Relaxed structures from a DFT study of Li on Ga's site next to interstitial H in Ga2O3 (C2/m); at a 4-fold site of Ga

They can include metastable forms, forms that only their symmetry keeps from distorting, and reference structures, such as a clean host or a free molecule. Many lattices were held, and may come from another functional. Learned potentials proposed many of the starting structures, and made any amorphous part.

A supercell with the defect (31 Ga, 1 H, 1 Li and 48 O atoms, charge -1), relaxed in r2SCAN:
81
Lattice="-7.5171 -1.5199 5.6388 -6.1283 7.5996 -0.0022 -4.7395 -7.5996 -5.6432" pbc="T T T"
O -8.822 -3.055 -5.31
Ga -6.937 -6.079 -4.591
Ga -6.929 -3.041 -4.579
O -5.033 -6.085 -4.254
O -11.15 -1.513 -4.285
Ga -4.089 -4.494 -3.986
Ga -10.142 -3.032 -3.989
Ga -10.144 0.008 -3.966
O -7.317 -7.606 -3.445
O -7.365 -4.587 -3.433
O -7.395 -1.518 -3.443
O -9.704 -6.052 -2.194
O -9.656 -3.039 -2.235
O -3.591 -1.53 -2.236
O -9.687 -0.018 -2.189
O -9.706 3.034 -2.204
Ga -6.837 -4.567 -1.678
Ga -12.958 -3.031 -1.651
Ga -6.838 -1.52 -1.704
Ga -12.968 0.001 -1.665
Ga -6.84 1.507 -1.674
O -11.961 -4.553 -1.422
O -5.839 -3.038 -1.387
O -11.958 -1.511 -1.427
O -5.828 -0.009 -1.387
O -11.961 1.517 -1.382
O -5.82 3.015 -1.376
Ga -10.051 1.5 -1.053
Ga -10.044 -7.575 -1.039
Ga -10.06 -4.516 -1.006
Ga -3.944 -3.08 -1.032
Ga -10.056 -1.557 -1.013
Ga -3.935 0.028 -1.035
O -14.314 -3.039 -0.384
O -14.312 0.03 -0.376
O -2.033 -0.022 -0.369
O -8.162 1.53 -0.352
O -8.162 4.566 -0.369
O -8.132 -4.582 -0.34
O -8.126 -1.482 -0.347
O -10.173 -3.03 0.287
O -16.346 -1.508 0.343
O -4.105 -1.527 0.33
O -10.231 -6.063 0.365
O -10.225 0.008 0.365
O -4.1 1.501 0.356
O -10.226 3.039 0.359
Ga -8.368 -3.035 1.006
Ga -8.325 6.077 1.045
Ga -14.446 -1.514 1.053
Ga -8.348 -0.006 1.05
Ga -14.482 1.528 1.054
Ga -8.331 3.038 1.054
O -12.629 -4.586 1.34
O -12.628 -1.504 1.337
O -6.44 -3.042 1.374
O -6.43 0.01 1.386
O -12.573 1.51 1.395
O -6.418 3.052 1.352
Li -11.689 -3.044 1.453
Ga -5.44 -1.521 1.649
Ga -11.611 -0.074 1.642
Ga -5.427 1.533 1.679
Ga -11.579 3.026 1.652
O -8.718 -4.528 2.24
O -8.704 -1.537 2.235
O -14.887 0.022 2.213
O -8.688 1.519 2.207
O -8.696 4.563 2.2
H -10.216 -3.066 3.027
O -11.082 -0.013 3.42
O -11.08 3.038 3.418
O -11.093 6.094 3.421
Ga -8.175 -1.51 3.996
Ga -8.22 1.531 3.985
Ga -14.305 3.022 3.994
O -7.212 0.017 4.274
O -13.328 4.555 4.273
Ga -11.424 1.512 4.573
Ga -11.417 4.566 4.587
O -9.57 1.474 5.264

A supercell with the defect (31 Ga, 1 H, 1 Li and 48 O atoms, charge -1), relaxed in HSE06:
81
Lattice="-7.5171 -1.5199 5.6388 -6.1283 7.5996 -0.0022 -4.7395 -7.5996 -5.6432" pbc="T T T"
O -8.816 -3.057 -5.301
Ga -6.932 -6.078 -4.588
Ga -6.925 -3.04 -4.573
O -5.027 -6.087 -4.259
O -11.144 -1.514 -4.292
Ga -4.093 -4.497 -3.988
Ga -10.148 -3.034 -3.996
Ga -10.149 0.007 -3.969
O -7.29 -7.606 -3.443
O -7.34 -4.59 -3.429
O -7.367 -1.517 -3.438
O -9.729 -6.053 -2.197
O -9.678 -3.04 -2.244
O -3.604 -1.53 -2.225
O -9.71 -0.019 -2.192
O -9.731 3.034 -2.204
Ga -6.83 -4.568 -1.673
Ga -12.954 -3.033 -1.65
Ga -6.831 -1.518 -1.697
Ga -12.962 -0.001 -1.662
Ga -6.834 1.512 -1.671
O -11.968 -4.554 -1.418
O -5.843 -3.037 -1.382
O -11.964 -1.514 -1.421
O -5.833 -0.006 -1.383
O -11.965 1.515 -1.377
O -5.825 3.021 -1.373
Ga -10.054 1.497 -1.055
Ga -10.046 -7.575 -1.04
Ga -10.063 -4.514 -1.012
Ga -3.947 -3.084 -1.027
Ga -10.058 -1.56 -1.019
Ga -3.94 0.032 -1.029
O -8.133 -4.583 -0.35
O -14.316 -3.038 -0.394
O -8.127 -1.48 -0.355
O -14.315 0.033 -0.389
O -2.035 -0.023 -0.378
O -8.165 1.532 -0.362
O -8.164 4.566 -0.378
O -10.163 -3.031 0.279
O -4.104 -1.527 0.344
O -10.228 -6.063 0.373
O -16.341 -1.508 0.355
O -10.223 0.009 0.373
O -4.098 1.499 0.368
O -10.224 3.041 0.369
Ga -8.368 -3.036 1.007
Ga -8.322 6.077 1.046
Ga -14.441 -1.513 1.058
Ga -8.347 -0.008 1.05
Ga -14.48 1.529 1.053
Ga -8.327 3.036 1.057
O -12.629 -4.597 1.328
O -12.628 -1.493 1.327
O -6.413 3.05 1.346
Li -11.699 -3.044 1.443
O -6.436 -3.041 1.369
O -6.426 0.009 1.382
O -12.568 1.514 1.389
Ga -5.447 -1.521 1.65
Ga -11.617 -0.069 1.641
Ga -5.434 1.531 1.677
Ga -11.585 3.028 1.651
O -8.699 -4.527 2.241
O -8.685 -1.538 2.237
O -14.863 0.026 2.217
O -8.664 1.517 2.208
O -8.671 4.562 2.2
H -10.232 -3.062 3.039
O -11.109 -0.013 3.421
O -11.102 3.039 3.416
O -11.115 6.093 3.42
Ga -8.172 -1.511 3.998
Ga -8.214 1.528 3.988
Ga -14.302 3.026 3.994
O -7.217 0.014 4.279
O -13.332 4.557 4.277
Ga -11.425 1.515 4.57
Ga -11.417 4.567 4.587
O -9.573 1.468 5.252

A supercell with the defect (31 Ga, 1 H, 1 Li and 48 O atoms, charge -1), relaxed in PBEsol:
81
Lattice="-7.5171 -1.5199 5.6388 -6.1283 7.5996 -0.0022 -4.7395 -7.5996 -5.6432" pbc="T T T"
O -8.819 -3.056 -5.311
Ga -6.936 -6.081 -4.588
Ga -6.926 -3.043 -4.575
O -5.032 -6.09 -4.253
O -11.146 -1.515 -4.285
Ga -4.095 -4.497 -3.985
Ga -10.141 -3.033 -3.99
Ga -10.143 0.006 -3.964
O -7.324 -7.608 -3.445
O -7.372 -4.59 -3.432
O -7.4 -1.517 -3.443
O -9.699 -6.052 -2.194
O -9.647 -3.039 -2.238
O -3.59 -1.531 -2.239
O -9.681 -0.019 -2.188
O -9.704 3.034 -2.205
Ga -6.837 -4.568 -1.678
Ga -12.96 -3.032 -1.655
Ga -6.84 -1.519 -1.704
Ga -12.969 0 -1.665
Ga -6.84 1.509 -1.676
O -11.963 -4.552 -1.426
O -5.843 -3.037 -1.388
O -11.96 -1.513 -1.429
O -5.831 -0.009 -1.389
O -11.964 1.515 -1.382
O -5.821 3.017 -1.378
Ga -10.053 1.5 -1.055
Ga -10.044 -7.574 -1.041
Ga -10.061 -4.514 -1.011
Ga -3.945 -3.079 -1.036
Ga -10.057 -1.558 -1.016
Ga -3.935 0.026 -1.04
O -14.312 -3.038 -0.382
O -14.313 0.032 -0.376
O -2.032 -0.023 -0.368
O -8.162 1.53 -0.351
O -8.161 4.566 -0.368
O -8.132 -4.582 -0.339
O -8.125 -1.48 -0.345
O -10.173 -3.03 0.282
O -16.344 -1.508 0.344
O -4.106 -1.528 0.33
O -10.233 -6.062 0.365
O -10.228 0.008 0.366
O -4.1 1.5 0.356
O -10.227 3.039 0.358
Ga -8.367 -3.034 1.006
Ga -8.323 6.076 1.047
Ga -14.442 -1.512 1.058
Ga -8.349 -0.007 1.054
Ga -14.485 1.531 1.058
Ga -8.328 3.037 1.056
O -12.628 -4.587 1.338
O -12.627 -1.503 1.336
O -6.439 -3.04 1.376
O -6.429 0.01 1.388
O -12.575 1.516 1.398
O -6.414 3.052 1.35
Li -11.687 -3.044 1.45
Ga -11.619 -0.069 1.643
Ga -5.44 -1.52 1.651
Ga -5.427 1.532 1.68
Ga -11.579 3.029 1.654
O -8.731 -4.522 2.244
O -8.712 -1.54 2.238
O -14.896 0.025 2.215
O -8.692 1.519 2.207
O -8.703 4.563 2.198
H -10.195 -3.072 3.032
O -11.078 -0.013 3.418
O -11.072 3.038 3.418
O -11.087 6.094 3.422
Ga -8.172 -1.51 3.996
Ga -8.219 1.53 3.984
Ga -14.303 3.024 3.994
O -7.213 0.017 4.275
O -13.327 4.556 4.274
Ga -11.423 1.512 4.569
Ga -11.414 4.565 4.586
O -9.569 1.472 5.264

A supercell with the defect (31 Ga, 1 H, 1 Li and 48 O atoms, charge -1), relaxed in RPBE:
81
Lattice="-7.5171 -1.5199 5.6388 -6.1283 7.5996 -0.0022 -4.7395 -7.5996 -5.6432" pbc="T T T"
O -8.829 -3.056 -5.323
Ga -6.944 -6.082 -4.584
Ga -6.931 -3.042 -4.571
O -11.152 -1.512 -4.273
O -5.038 -6.088 -4.243
Ga -4.094 -4.489 -3.984
Ga -10.131 -3.029 -3.981
Ga -10.132 0.01 -3.961
O -7.373 -7.608 -3.442
O -7.415 -4.588 -3.43
O -7.449 -1.518 -3.441
O -3.574 -1.533 -2.274
O -9.649 -6.049 -2.197
O -9.604 -3.038 -2.234
O -9.637 -0.018 -2.191
O -9.657 3.034 -2.214
Ga -6.85 -4.567 -1.682
Ga -12.962 -3.03 -1.658
Ga -6.849 -1.521 -1.711
Ga -12.976 0.002 -1.671
Ga -6.848 1.505 -1.678
O -11.955 -4.552 -1.439
O -5.842 -3.039 -1.397
O -11.953 -1.51 -1.441
O -5.828 -0.011 -1.399
O -11.959 1.518 -1.395
O -5.814 3.012 -1.39
Ga -3.94 -3.078 -1.051
Ga -3.927 0.024 -1.057
Ga -10.047 1.503 -1.061
Ga -10.032 -7.575 -1.05
Ga -10.055 -4.513 -1.009
Ga -10.051 -1.556 -1.014
O -14.301 -3.039 -0.371
O -14.299 0.03 -0.361
O -2.024 -0.025 -0.363
O -8.155 4.569 -0.362
O -8.125 -4.58 -0.323
O -8.117 -1.483 -0.332
O -8.154 1.531 -0.338
O -10.196 -3.03 0.293
O -16.353 -1.507 0.329
O -4.115 -1.528 0.309
O -4.109 1.501 0.341
O -10.238 3.038 0.345
O -10.244 -6.062 0.356
O -10.239 0.008 0.356
Ga -8.379 -3.033 1.017
Ga -14.445 -1.514 1.062
Ga -8.357 -0.005 1.063
Ga -14.495 1.53 1.071
Ga -8.338 3.039 1.062
Ga -8.331 6.076 1.051
O -12.629 -4.569 1.36
O -6.447 -3.041 1.393
O -12.627 -1.522 1.36
O -6.435 0.013 1.403
O -12.582 1.509 1.411
O -6.421 3.056 1.363
Li -11.675 -3.045 1.464
Ga -5.432 -1.519 1.649
Ga -11.616 -0.079 1.646
Ga -5.419 1.536 1.683
Ga -11.576 3.025 1.655
O -8.754 -1.537 2.247
O -14.94 0.019 2.22
O -8.741 1.521 2.213
O -8.749 4.565 2.204
O -8.772 -4.523 2.254
H -10.179 -3.08 3.022
O -11.029 -0.014 3.409
O -11.024 3.036 3.41
O -11.036 6.095 3.412
Ga -8.173 -1.509 3.995
Ga -8.225 1.531 3.98
Ga -14.303 3.022 3.995
O -7.203 0.019 4.261
O -13.318 4.555 4.263
Ga -11.414 1.51 4.563
Ga -11.404 4.565 4.576
O -9.556 1.476 5.278
